Relaxed structures from a DFT study of these cases:
- Mo(CO)6 adsorbed on a full inhibitor layer of 1,3-dimethylimidazol-2-ylidene (bound by IMe → IMe*; 0.9 per nm²) on amorphous Al2O3 with 7.2 OH per nm²
- the reaction Mo(CO)6 → Mo(CO)5* + CO at a full inhibitor layer of 1,3-dimethylimidazol-2-ylidene (bound by IMe → IMe*; 0.9 per nm²) on amorphous Al2O3 with 7.2 OH per nm²

They can include metastable forms and reference structures, such as a clean host or a free molecule. Learned potentials proposed many of the starting structures, and made any amorphous part.

A slab (Al36C11H22MoN2O67), relaxed in r2SCAN+rVV10 with the first 52 atoms held:
139
Lattice="10.3634 0 0 -0.0736 10.699 0 0 0 30" pbc="T T F"
H 0.559 4.656 6
H 9.607 0.713 6.199
H 5.632 10.403 6.731
O 0.467 5.129 6.829
O 9.748 10.666 6.761
H 9.216 6.821 7.071
O 5.081 10.394 7.52
H 5.85 3.325 7.611
H 1.074 0.032 7.696
O 8.667 6.339 7.703
O 9.895 2.857 7.856
O 7.309 9.059 7.923
O 7.394 1.112 8.008
O 5.21 2.731 8.013
O 2.407 3.369 8.13
Al 9.449 4.684 8.081
Al 1.776 5.05 8.104
O 2.843 6.349 8.106
Al 8.641 10.293 8.097
O 1.708 0.529 8.281
Al 1.059 2.227 8.485
Al 5.694 1.061 8.626
O 7.882 4.029 8.639
O 9.609 8.793 8.656
Al 8.473 2.212 8.85
Al 5.698 9.097 8.78
Al 8.071 7.672 8.858
O 3.776 9.044 9.201
Al 3.864 3.176 9.336
O 0.419 4.942 9.326
O 9.387 0.712 9.424
Al 3.141 7.388 9.432
O 4.031 1.361 9.509
O 6.329 7.542 9.528
Al 2.936 10.63 9.5
O 5.972 10.427 9.972
Al 6.879 4.149 10.114
O 0.801 2.328 10.245
O 5.134 4.168 10.174
Al 10.305 8.272 10.16
O 1.593 7.613 10.329
O 9.011 7.104 10.36
O 7.605 2.534 10.503
O 2.728 4.054 10.619
Al 0.226 0.58 10.739
O 4.096 6.629 10.674
Al 0.954 4.024 10.781
O 1.936 10.629 10.955
O 7.274 5.504 11.122
Al 5.875 6.843 11.183
O 9.971 9.604 11.252
Al 4.009 4.947 11.604
Al 5.911 10.12 11.645
Al 8.888 5.941 11.712
O 10.036 4.537 11.944
Al 8.038 1.828 12.083
Al 1.984 7.264 12.078
O 9.756 1.326 12.212
O 6.378 8.437 12.203
O 4.401 10.53 12.494
O 6.891 0.583 12.576
O 2.469 5.643 12.561
O 5.234 5.97 12.622
O 4.542 3.548 12.748
O 0.261 7.427 12.651
Al 2.565 10.393 12.684
Al 10.099 9.126 12.901
O 2.741 8.528 13.053
O 7.708 3.137 13.211
O 2.322 1.437 13.331
O 8.599 5.96 13.51
O 0.898 10.225 13.522
Al 0.426 1.209 13.697
Al 3.512 2.601 13.833
Al 6.046 3.351 13.758
Al 9.544 4.367 13.809
Al 7.055 8.436 13.892
Al 5.348 0.23 14.031
O 8.802 8.678 13.978
O 0.25 2.918 14.339
Al 2.241 5.342 14.299
Al 5.131 6.127 14.324
Al 9.925 6.998 14.42
O 5.102 1.914 14.509
O 0.521 5.482 14.528
H 1.15 3.267 14.673
O 2.657 3.749 14.809
O 6.599 9.957 14.759
O 9.462 0.878 14.93
O 6.005 4.684 14.922
O 3.473 6.566 14.862
O 6.449 7.138 14.902
Al 2.822 8.326 14.919
O 3.851 10.004 14.893
O 0.957 8.038 15.143
O 8.64 4.128 15.423
Al 7.541 5.609 15.529
Al 8.078 10.584 15.559
Al 9.16 2.472 15.837
H 3.787 10.172 15.846
O 8.91 6.807 15.937
H 0.686 8.53 15.927
O 7.601 1.484 16.301
H 8.672 7.675 16.335
H 6.715 1.779 16.512
O 3 8.614 16.683
O 8.611 9.405 16.731
H 4.394 4.497 16.762
H 4.506 6.225 17.191
O 10.126 2.51 17.275
H 2.622 7.978 17.29
H 9.767 5.119 17.365
H 0.153 1.684 17.56
C 4.577 5.206 17.568
C 7.081 5.271 17.558
H 8.47 9.55 17.667
C 5.51 8.76 17.767
O 5.555 9.89 17.766
N 5.896 4.99 18.151
H 3.833 5.067 18.349
C 9.453 5.183 18.4
N 8.015 4.955 18.49
H 9.684 6.174 18.798
H 9.956 4.407 18.97
C 6.07 4.51 19.435
O 8.098 8.533 19.555
C 7.432 4.477 19.65
H 5.272 4.017 19.961
C 7.515 7.715 20.111
O 3.701 7.277 20.206
H 8.002 3.922 20.373
C 4.73 6.916 20.555
Mo 6.563 6.347 21.273
C 8.389 5.922 22.092
C 5.668 5.04 22.578
O 9.41 5.733 22.572
C 6.372 7.752 22.635
O 5.166 4.352 23.341
O 6.259 8.575 23.429
